Relaxed structures from a DFT study of Al(CH3)ClI adsorbed on Al-terminated Al3Ta(110)

They can include metastable forms and reference structures, such as a clean host or a free molecule. Learned potentials proposed many of the starting structures, and made any amorphous part.

A slab (Al67CClH3ITa18), relaxed in rev-vdW-DF2 with the first 48 atoms held:
91
Lattice="10.8783 0 0 -2.7196 12.8247 0 0 0 25" pbc="T T F"
Al 1.36 2.138 6
Al 4.079 2.138 6
Al 6.799 2.138 6
Al 9.518 2.138 6
Al -1.36 6.412 6
Al 1.36 6.412 6
Al 4.079 6.412 6
Al 6.799 6.412 6
Al -1.36 10.687 6
Al 1.36 10.687 6
Al 4.079 10.687 6
Al 6.799 10.687 6
Al 0 0 7.36
Ta 2.72 0 7.36
Al 5.439 0 7.36
Ta 8.159 0 7.36
Ta 0 4.275 7.36
Al 2.72 4.275 7.36
Ta 5.439 4.275 7.36
Al 8.159 4.275 7.36
Al 0 8.55 7.36
Ta 2.72 8.55 7.36
Al 5.439 8.55 7.36
Ta 8.159 8.55 7.36
Al 1.36 2.138 8.72
Al 4.079 2.138 8.72
Al 6.799 2.138 8.72
Al 9.518 2.138 8.72
Al -1.36 6.412 8.72
Al 1.36 6.412 8.72
Al 4.079 6.412 8.72
Al 6.799 6.412 8.72
Al -1.36 10.687 8.72
Al 1.36 10.687 8.72
Al 4.079 10.687 8.72
Al 6.799 10.687 8.72
Ta 0 0 10.079
Al 2.72 0 10.079
Ta 5.439 0 10.079
Al 8.159 0 10.079
Al 0 4.275 10.079
Ta 2.72 4.275 10.079
Al 5.439 4.275 10.079
Ta 8.159 4.275 10.079
Ta 0 8.55 10.079
Al 2.72 8.55 10.079
Ta 5.439 8.55 10.079
Al 8.159 8.55 10.079
Al 1.36 2.14 11.431
Al 4.074 2.134 11.406
Al 6.796 2.134 11.411
Al 9.52 2.141 11.388
Al -1.358 6.409 11.38
Al 1.359 6.409 11.436
Al 4.075 6.415 11.401
Al 6.796 6.414 11.41
Al -1.359 10.691 11.418
Al 1.362 10.684 11.416
Al 4.081 10.684 11.412
Al 6.799 10.688 11.412
Ta 2.729 0.008 12.775
Ta -0.021 4.274 12.849
Ta 5.429 4.273 12.781
Ta 2.728 8.538 12.784
Ta 8.16 8.554 12.786
Ta 5.44 12.821 12.784
Al 0.011 0.007 13.011
Al 2.711 4.276 13.018
Al 8.127 4.274 12.966
Al 0.01 8.549 13.027
Al 5.446 8.562 12.996
Al 2.724 12.812 13
Al 4.097 2.122 14.031
Al 9.475 2.113 13.994
Al 4.105 6.429 14.021
Al 6.785 6.415 14.047
Al 9.472 6.438 13.97
Al 6.784 2.132 14.052
Al -1.351 10.699 14.06
Al 1.359 10.688 14.056
Al 4.074 10.675 14.051
Al 6.803 10.692 14.055
Al 1.388 2.099 14.153
Al 1.396 6.444 14.162
Al -0.172 4.348 15.639
Cl 1.326 6.021 16.477
H 8.322 4.016 16.639
I 1.115 2.164 16.883
C 9.211 4.608 16.911
H 8.904 5.667 16.962
H 9.523 4.31 17.924

A slab (Al67CClH3ITa18), relaxed in rev-vdW-DF2 with the first 48 atoms held:
91
Lattice="10.8783 0 0 -2.7196 12.8247 0 0 0 25" pbc="T T F"
Al 1.36 2.138 6
Al 4.079 2.138 6
Al 6.799 2.138 6
Al 9.518 2.138 6
Al -1.36 6.412 6
Al 1.36 6.412 6
Al 4.079 6.412 6
Al 6.799 6.412 6
Al -1.36 10.687 6
Al 1.36 10.687 6
Al 4.079 10.687 6
Al 6.799 10.687 6
Al 0 0 7.36
Ta 2.72 0 7.36
Al 5.439 0 7.36
Ta 8.159 0 7.36
Ta 0 4.275 7.36
Al 2.72 4.275 7.36
Ta 5.439 4.275 7.36
Al 8.159 4.275 7.36
Al 0 8.55 7.36
Ta 2.72 8.55 7.36
Al 5.439 8.55 7.36
Ta 8.159 8.55 7.36
Al 1.36 2.138 8.72
Al 4.079 2.138 8.72
Al 6.799 2.138 8.72
Al 9.518 2.138 8.72
Al -1.36 6.412 8.72
Al 1.36 6.412 8.72
Al 4.079 6.412 8.72
Al 6.799 6.412 8.72
Al -1.36 10.687 8.72
Al 1.36 10.687 8.72
Al 4.079 10.687 8.72
Al 6.799 10.687 8.72
Ta 0 0 10.079
Al 2.72 0 10.079
Ta 5.439 0 10.079
Al 8.159 0 10.079
Al 0 4.275 10.079
Ta 2.72 4.275 10.079
Al 5.439 4.275 10.079
Ta 8.159 4.275 10.079
Ta 0 8.55 10.079
Al 2.72 8.55 10.079
Ta 5.439 8.55 10.079
Al 8.159 8.55 10.079
Al 1.355 2.139 11.401
Al 4.077 2.139 11.41
Al 6.801 2.134 11.379
Al 9.518 2.134 11.436
Al -1.358 6.409 11.416
Al 1.361 6.409 11.412
Al 4.079 6.413 11.412
Al 6.8 6.416 11.418
Al -1.365 10.684 11.406
Al 1.357 10.684 11.411
Al 4.081 10.691 11.388
Al 6.799 10.69 11.431
Ta 8.138 -0.001 12.849
Ta 0.009 4.263 12.785
Ta 5.44 4.279 12.786
Ta 2.721 8.546 12.784
Ta 8.168 8.557 12.775
Ta -0.01 12.823 12.781
Al 5.407 -0.001 12.966
Al 10.869 0.001 13.018
Al 2.726 4.287 12.996
Al 8.169 4.274 13.027
Al 0.005 8.537 13
Al 5.45 8.557 13.01
Al 4.066 2.14 14.047
Al 1.385 2.154 14.021
Al 6.752 2.163 13.97
Al -1.342 10.672 14.031
Al 4.035 10.662 13.993
Al -1.36 6.413 14.056
Al 1.354 6.401 14.051
Al 4.083 6.417 14.055
Al 6.808 6.424 14.06
Al 1.345 10.682 14.052
Al 9.555 2.169 14.162
Al 6.827 10.648 14.153
Al 7.988 0.073 15.639
Cl 9.482 1.748 16.477
H 2.9 12.527 16.663
C 6.493 0.327 16.913
H 6.157 1.377 16.94
I 6.558 10.716 16.883
H 6.821 0.063 17.931

A slab (Al67CClH3ITa18), relaxed in rev-vdW-DF2 with the first 48 atoms held:
91
Lattice="10.8783 0 0 -2.7196 12.8247 0 0 0 25" pbc="T T F"
Al 1.36 2.138 6
Al 4.079 2.138 6
Al 6.799 2.138 6
Al 9.518 2.138 6
Al -1.36 6.412 6
Al 1.36 6.412 6
Al 4.079 6.412 6
Al 6.799 6.412 6
Al -1.36 10.687 6
Al 1.36 10.687 6
Al 4.079 10.687 6
Al 6.799 10.687 6
Al 0 0 7.36
Ta 2.72 0 7.36
Al 5.439 0 7.36
Ta 8.159 0 7.36
Ta 0 4.275 7.36
Al 2.72 4.275 7.36
Ta 5.439 4.275 7.36
Al 8.159 4.275 7.36
Al 0 8.55 7.36
Ta 2.72 8.55 7.36
Al 5.439 8.55 7.36
Ta 8.159 8.55 7.36
Al 1.36 2.138 8.72
Al 4.079 2.138 8.72
Al 6.799 2.138 8.72
Al 9.518 2.138 8.72
Al -1.36 6.412 8.72
Al 1.36 6.412 8.72
Al 4.079 6.412 8.72
Al 6.799 6.412 8.72
Al -1.36 10.687 8.72
Al 1.36 10.687 8.72
Al 4.079 10.687 8.72
Al 6.799 10.687 8.72
Ta 0 0 10.079
Al 2.72 0 10.079
Ta 5.439 0 10.079
Al 8.159 0 10.079
Al 0 4.275 10.079
Ta 2.72 4.275 10.079
Al 5.439 4.275 10.079
Ta 8.159 4.275 10.079
Ta 0 8.55 10.079
Al 2.72 8.55 10.079
Ta 5.439 8.55 10.079
Al 8.159 8.55 10.079
Al 1.361 2.138 11.412
Al 4.08 2.142 11.42
Al 6.801 2.136 11.416
Al 9.52 2.135 11.411
Al 1.363 6.416 11.38
Al 4.079 6.417 11.435
Al 6.793 6.41 11.402
Al 9.515 6.409 11.408
Al -1.361 10.69 11.413
Al 1.361 10.684 11.387
Al 4.079 10.686 11.432
Al 6.795 10.69 11.405
Ta 2.721 0.003 12.786
Ta 0.001 4.27 12.784
Ta 5.447 4.287 12.788
Ta 8.148 8.55 12.781
Ta 2.699 8.551 12.849
Ta 5.45 12.818 12.774
Al 0.006 0.009 12.998
Al 2.731 4.28 13.023
Al 8.164 4.259 12.999
Al -0.032 8.55 12.966
Al 5.43 8.551 13.017
Al 2.729 12.822 13.014
Al 9.512 2.124 14.049
Al 1.31 6.386 13.97
Al 6.827 6.397 14.021
Al 9.505 6.409 14.046
Al 1.318 10.711 13.993
Al 6.815 10.704 14.031
Al 1.363 2.14 14.053
Al 4.089 2.145 14.063
Al 6.799 2.135 14.057
Al -1.375 10.692 14.054
Al 4.114 6.383 14.161
Al 4.109 10.729 14.154
Al 2.547 8.477 15.638
Cl 4.049 6.807 16.475
H 0.16 8.797 16.638
C 1.051 8.205 16.907
I 3.824 10.662 16.884
H 0.748 7.146 16.951
H 1.362 8.498 17.922

A slab (Al67CClH3ITa18), relaxed in rev-vdW-DF2 with the first 48 atoms held:
91
Lattice="10.8783 0 0 -2.7196 12.8247 0 0 0 25" pbc="T T F"
Al 1.36 2.138 6
Al 4.079 2.138 6
Al 6.799 2.138 6
Al 9.518 2.138 6
Al -1.36 6.412 6
Al 1.36 6.412 6
Al 4.079 6.412 6
Al 6.799 6.412 6
Al -1.36 10.687 6
Al 1.36 10.687 6
Al 4.079 10.687 6
Al 6.799 10.687 6
Al 0 0 7.36
Ta 2.72 0 7.36
Al 5.439 0 7.36
Ta 8.159 0 7.36
Ta 0 4.275 7.36
Al 2.72 4.275 7.36
Ta 5.439 4.275 7.36
Al 8.159 4.275 7.36
Al 0 8.55 7.36
Ta 2.72 8.55 7.36
Al 5.439 8.55 7.36
Ta 8.159 8.55 7.36
Al 1.36 2.138 8.72
Al 4.079 2.138 8.72
Al 6.799 2.138 8.72
Al 9.518 2.138 8.72
Al -1.36 6.412 8.72
Al 1.36 6.412 8.72
Al 4.079 6.412 8.72
Al 6.799 6.412 8.72
Al -1.36 10.687 8.72
Al 1.36 10.687 8.72
Al 4.079 10.687 8.72
Al 6.799 10.687 8.72
Ta 0 0 10.079
Al 2.72 0 10.079
Ta 5.439 0 10.079
Al 8.159 0 10.079
Al 0 4.275 10.079
Ta 2.72 4.275 10.079
Al 5.439 4.275 10.079
Ta 8.159 4.275 10.079
Ta 0 8.55 10.079
Al 2.72 8.55 10.079
Ta 5.439 8.55 10.079
Al 8.159 8.55 10.079
Al 1.361 2.137 11.414
Al 4.081 2.142 11.411
Al 6.797 2.138 11.412
Al 9.522 2.134 11.418
Al -1.358 6.415 11.395
Al 1.358 6.411 11.419
Al 4.079 6.411 11.418
Al 6.798 6.415 11.398
Al -1.362 10.683 11.428
Al 1.361 10.692 11.396
Al 4.08 10.69 11.398
Al 6.799 10.681 11.411
Ta 0.003 4.271 12.79
Ta 5.437 4.272 12.789
Ta 2.718 8.554 12.777
Ta 0.012 12.817 12.782
Ta 5.436 12.808 12.769
Ta 8.157 8.556 12.858
Al 5.446 0.016 12.988
Al 2.72 4.275 13.013
Al 8.159 4.254 13.02
Al 0.009 8.576 12.992
Al 5.426 8.57 12.97
Al 8.162 12.801 13.038
Al 4.08 2.128 14.049
Al -1.332 6.384 14.006
Al 6.768 6.385 14.009
Al 1.397 10.706 14.015
Al 4.065 10.694 14.041
Al 1.361 2.125 14.054
Al 6.808 2.122 14.054
Al 9.515 2.118 14.057
Al 1.371 6.417 14.058
Al 4.071 6.419 14.062
Al -1.302 10.726 14.145
Al 6.757 10.713 14.1
Al 8.165 8.611 15.649
Cl -1.17 10.248 16.45
I 6.037 10.164 16.759
H 9.225 6.673 17.016
H 7.452 6.561 17.085
C 8.298 7.269 17.097
H 8.308 7.765 18.08

A slab (Al67CClH3ITa18), relaxed in rev-vdW-DF2 with the first 48 atoms held:
91
Lattice="10.8783 0 0 -2.7196 12.8247 0 0 0 25" pbc="T T F"
Al 1.36 2.138 6
Al 4.079 2.138 6
Al 6.799 2.138 6
Al 9.518 2.138 6
Al -1.36 6.412 6
Al 1.36 6.412 6
Al 4.079 6.412 6
Al 6.799 6.412 6
Al -1.36 10.687 6
Al 1.36 10.687 6
Al 4.079 10.687 6
Al 6.799 10.687 6
Al 0 0 7.36
Ta 2.72 0 7.36
Al 5.439 0 7.36
Ta 8.159 0 7.36
Ta 0 4.275 7.36
Al 2.72 4.275 7.36
Ta 5.439 4.275 7.36
Al 8.159 4.275 7.36
Al 0 8.55 7.36
Ta 2.72 8.55 7.36
Al 5.439 8.55 7.36
Ta 8.159 8.55 7.36
Al 1.36 2.138 8.72
Al 4.079 2.138 8.72
Al 6.799 2.138 8.72
Al 9.518 2.138 8.72
Al -1.36 6.412 8.72
Al 1.36 6.412 8.72
Al 4.079 6.412 8.72
Al 6.799 6.412 8.72
Al -1.36 10.687 8.72
Al 1.36 10.687 8.72
Al 4.079 10.687 8.72
Al 6.799 10.687 8.72
Ta 0 0 10.079
Al 2.72 0 10.079
Ta 5.439 0 10.079
Al 8.159 0 10.079
Al 0 4.275 10.079
Ta 2.72 4.275 10.079
Al 5.439 4.275 10.079
Ta 8.159 4.275 10.079
Ta 0 8.55 10.079
Al 2.72 8.55 10.079
Ta 5.439 8.55 10.079
Al 8.159 8.55 10.079
Al 1.36 2.14 11.431
Al 4.074 2.134 11.406
Al 6.796 2.134 11.411
Al 9.52 2.141 11.388
Al -1.358 6.409 11.38
Al 1.359 6.409 11.436
Al 4.075 6.415 11.401
Al 6.796 6.414 11.41
Al -1.359 10.691 11.418
Al 1.362 10.684 11.416
Al 4.081 10.684 11.412
Al 6.799 10.688 11.412
Ta 2.729 0.008 12.775
Ta -0.021 4.274 12.849
Ta 5.429 4.273 12.781
Ta 2.728 8.538 12.784
Ta 8.16 8.554 12.786
Ta 5.44 12.821 12.785
Al 0.011 0.007 13.01
Al 2.711 4.276 13.018
Al 8.127 4.274 12.966
Al 0.01 8.549 13.027
Al 5.446 8.562 12.996
Al 2.724 12.812 13
Al 4.097 2.122 14.031
Al 9.474 2.113 13.993
Al 4.104 6.429 14.021
Al 6.785 6.415 14.047
Al 9.472 6.438 13.97
Al 6.784 2.132 14.052
Al -1.351 10.699 14.06
Al 1.359 10.688 14.056
Al 4.074 10.675 14.051
Al 6.803 10.692 14.055
Al 1.388 2.099 14.153
Al 1.396 6.444 14.162
Al -0.172 4.348 15.638
Cl 1.323 6.022 16.477
H 8.322 4.011 16.64
I 1.115 2.165 16.883
C 9.209 4.607 16.91
H 8.9 5.664 16.959
H 9.523 4.311 17.924
